Relaxed structures from a DFT study of Hf on Ru's site at the basal ⟨a⟩ edge dislocation in Ru (P63/mmc)

They can include metastable forms and reference structures, such as a clean host or a free molecule. Learned potentials proposed many of the starting structures, and made any amorphous part.

The defect in the perfect supercell (HfRu255), relaxed in PBEsol with the first 18 atoms held:
256
Lattice="21.528 0 0 10.764 16.9908 0 0 0 9.3219" pbc="T T T"
Ru 9.419 6.372 0.775
Ru 12.11 6.372 0.775
Ru 20.183 10.619 0.775
Ru 22.874 10.619 0.775
Ru 10.764 0 1.555
Ru 10.764 4.248 1.555
Ru 21.528 12.743 1.555
Ru 10.764 2.124 3.106
Ru 21.528 14.867 3.106
Ru 9.419 6.372 5.436
Ru 12.11 6.372 5.436
Ru 20.183 10.619 5.436
Ru 22.874 10.619 5.436
Ru 10.764 0 6.216
Ru 10.764 4.248 6.216
Ru 21.528 12.743 6.216
Ru 10.764 2.124 7.767
Ru 21.528 14.867 7.767
Ru 4.046 2.133 0.772
Ru 6.736 2.124 0.773
Ru 9.419 2.124 0.774
Ru 12.109 2.123 0.775
Ru 14.792 2.124 0.774
Ru 17.483 2.132 0.774
Ru 20.155 2.178 0.761
Ru 22.903 2.179 0.759
Ru 4.042 6.378 0.773
Ru 6.729 6.372 0.774
Ru 14.8 6.371 0.775
Ru 17.488 6.377 0.774
Ru 20.182 6.376 0.775
Ru 22.876 6.376 0.775
Ru 6.723 10.613 0.773
Ru 9.417 10.615 0.774
Ru 12.112 10.613 0.774
Ru 14.806 10.612 0.774
Ru 17.493 10.618 0.775
Ru 25.564 10.619 0.774
Ru 9.392 14.811 0.76
Ru 12.139 14.812 0.76
Ru 14.811 14.857 0.773
Ru 17.5 14.866 0.773
Ru 20.183 14.867 0.775
Ru 22.873 14.867 0.775
Ru 25.557 14.866 0.774
Ru 28.247 14.857 0.774
Ru 5.394 0 1.549
Hf 0.001 -0.001 1.553
Ru 2.746 -0.001 1.56
Ru 8.077 0 1.554
Ru 13.453 0 1.554
Ru 16.136 -0.001 1.55
Ru 18.786 -0.001 1.561
Ru 8.077 4.247 1.554
Ru 13.453 4.247 1.554
Ru 21.529 4.241 1.554
Ru 2.705 4.266 1.562
Ru 5.389 4.251 1.555
Ru 16.141 4.25 1.555
Ru 18.826 4.266 1.562
Ru 5.383 8.495 1.556
Ru 8.073 8.491 1.556
Ru 10.764 8.501 1.554
Ru 13.457 8.49 1.555
Ru 16.147 8.494 1.555
Ru 18.838 8.499 1.555
Ru 21.529 8.489 1.555
Ru 24.221 8.499 1.556
Ru 8.062 12.723 1.562
Ru 10.766 12.748 1.553
Ru 13.469 12.723 1.56
Ru 16.153 12.739 1.554
Ru 18.841 12.743 1.554
Ru 24.217 12.743 1.555
Ru 26.905 12.739 1.555
Ru 2.687 2.122 3.1
Ru 5.385 2.125 3.104
Ru 8.074 2.125 3.104
Ru 13.454 2.125 3.105
Ru 16.143 2.124 3.106
Ru 18.842 2.123 3.103
Ru 21.53 2.177 3.135
Ru 5.384 6.372 3.105
Ru 8.073 6.371 3.105
Ru 10.765 6.369 3.103
Ru 13.455 6.37 3.105
Ru 16.145 6.371 3.105
Ru 18.837 6.373 3.106
Ru 21.529 6.376 3.106
Ru 24.22 6.373 3.105
Ru 8.072 10.617 3.105
Ru 10.764 10.614 3.105
Ru 13.457 10.616 3.104
Ru 16.148 10.618 3.105
Ru 18.838 10.62 3.106
Ru 21.528 10.621 3.104
Ru 24.219 10.62 3.105
Ru 26.909 10.618 3.106
Ru 10.764 14.812 3.136
Ru 13.451 14.868 3.101
Ru 16.149 14.866 3.104
Ru 18.839 14.865 3.104
Ru 24.218 14.865 3.104
Ru 26.907 14.865 3.106
Ru 29.606 14.866 3.102
Ru 1.381 0 3.919
Ru 4.041 0 3.885
Ru 6.734 -0.001 3.886
Ru 9.42 0 3.885
Ru 12.11 -0.001 3.885
Ru 14.796 0 3.886
Ru 17.49 -0.001 3.887
Ru 20.15 -0.001 3.919
Ru 4.04 4.248 3.884
Ru 6.73 4.247 3.884
Ru 9.42 4.247 3.886
Ru 12.109 4.247 3.886
Ru 14.799 4.246 3.885
Ru 17.49 4.248 3.885
Ru 20.172 4.266 3.888
Ru 22.887 4.267 3.889
Ru 6.728 8.493 3.885
Ru 9.418 8.49 3.884
Ru 12.112 8.49 3.885
Ru 14.802 8.493 3.885
Ru 17.492 8.496 3.885
Ru 20.183 8.5 3.885
Ru 22.876 8.5 3.885
Ru 25.565 8.497 3.885
Ru 9.406 12.723 3.888
Ru 12.123 12.723 3.888
Ru 14.804 12.741 3.884
Ru 17.494 12.743 3.884
Ru 20.184 12.743 3.886
Ru 22.874 12.743 3.886
Ru 25.563 12.743 3.886
Ru 28.254 12.742 3.885
Ru 1.352 2.134 5.438
Ru 4.043 2.126 5.432
Ru 6.732 2.124 5.434
Ru 9.419 2.124 5.435
Ru 12.108 2.123 5.436
Ru 14.796 2.123 5.436
Ru 17.485 2.126 5.433
Ru 20.178 2.134 5.439
Ru 4.039 6.375 5.435
Ru 6.729 6.37 5.434
Ru 14.8 6.37 5.435
Ru 17.49 6.374 5.435
Ru 20.182 6.379 5.438
Ru 22.876 6.38 5.438
Ru 6.725 10.616 5.435
Ru 9.418 10.611 5.437
Ru 12.112 10.61 5.438
Ru 14.803 10.615 5.434
Ru 17.493 10.62 5.434
Ru 25.564 10.62 5.435
Ru 9.414 14.855 5.439
Ru 12.116 14.856 5.438
Ru 14.808 14.864 5.432
Ru 17.497 14.866 5.435
Ru 20.184 14.867 5.436
Ru 22.872 14.867 5.436
Ru 25.56 14.866 5.435
Ru 28.249 14.864 5.433
Ru 0.001 -0.001 6.213
Ru 2.7 -0.001 6.219
Ru 5.394 -0.001 6.215
Ru 8.078 0 6.215
Ru 13.452 -0.001 6.215
Ru 16.136 -0.001 6.215
Ru 18.83 -0.001 6.219
Ru 5.385 4.248 6.215
Ru 8.076 4.248 6.216
Ru 13.453 4.247 6.215
Ru 16.144 4.248 6.216
Ru 2.697 4.254 6.214
Ru 18.832 4.253 6.215
Ru 21.529 4.253 6.216
Ru 5.383 8.495 6.216
Ru 8.073 8.493 6.216
Ru 10.765 8.49 6.216
Ru 13.457 8.492 6.215
Ru 16.147 8.495 6.216
Ru 18.837 8.497 6.216
Ru 21.529 8.501 6.217
Ru 24.221 8.498 6.216
Ru 8.069 12.736 6.214
Ru 10.765 12.737 6.216
Ru 13.462 12.736 6.214
Ru 16.15 12.741 6.215
Ru 18.84 12.742 6.216
Ru 24.218 12.742 6.216
Ru 26.908 12.742 6.216
Ru 2.698 2.134 7.764
Ru 5.385 2.125 7.764
Ru 8.075 2.124 7.764
Ru 13.452 2.124 7.765
Ru 16.144 2.125 7.766
Ru 18.831 2.134 7.766
Ru 21.529 2.122 7.774
Ru 5.384 6.373 7.765
Ru 8.074 6.37 7.766
Ru 10.764 6.37 7.766
Ru 13.455 6.369 7.766
Ru 16.145 6.372 7.765
Ru 18.834 6.379 7.764
Ru 21.529 6.376 7.766
Ru 24.223 6.379 7.764
Ru 8.07 10.611 7.764
Ru 10.764 10.614 7.766
Ru 13.459 10.611 7.763
Ru 16.148 10.617 7.765
Ru 18.838 10.62 7.766
Ru 21.529 10.62 7.766
Ru 24.218 10.621 7.766
Ru 26.909 10.617 7.765
Ru 10.766 14.867 7.774
Ru 13.462 14.855 7.765
Ru 16.149 14.864 7.764
Ru 18.84 14.866 7.764
Ru 24.217 14.866 7.765
Ru 26.909 14.865 7.766
Ru 29.596 14.855 7.766
Ru 1.369 -0.001 8.502
Ru 4.039 -0.001 8.544
Ru 6.734 -0.001 8.544
Ru 9.419 0 8.546
Ru 12.109 -0.001 8.546
Ru 14.796 0 8.545
Ru 17.491 -0.001 8.545
Ru 20.163 -0.001 8.503
Ru 6.729 4.248 8.546
Ru 9.42 4.247 8.546
Ru 12.109 4.247 8.547
Ru 14.8 4.248 8.546
Ru 4.041 4.254 8.545
Ru 17.489 4.252 8.546
Ru 20.185 4.267 8.533
Ru 22.873 4.267 8.533
Ru 6.728 8.492 8.546
Ru 9.42 8.489 8.546
Ru 12.11 8.489 8.546
Ru 14.803 8.492 8.546
Ru 17.492 8.498 8.546
Ru 20.184 8.5 8.546
Ru 22.874 8.5 8.546
Ru 25.566 8.499 8.546
Ru 9.42 12.722 8.532
Ru 12.109 12.723 8.533
Ru 14.805 12.737 8.546
Ru 17.494 12.742 8.546
Ru 20.185 12.743 8.546
Ru 22.873 12.743 8.547
Ru 25.564 12.742 8.546
Ru 28.253 12.737 8.545
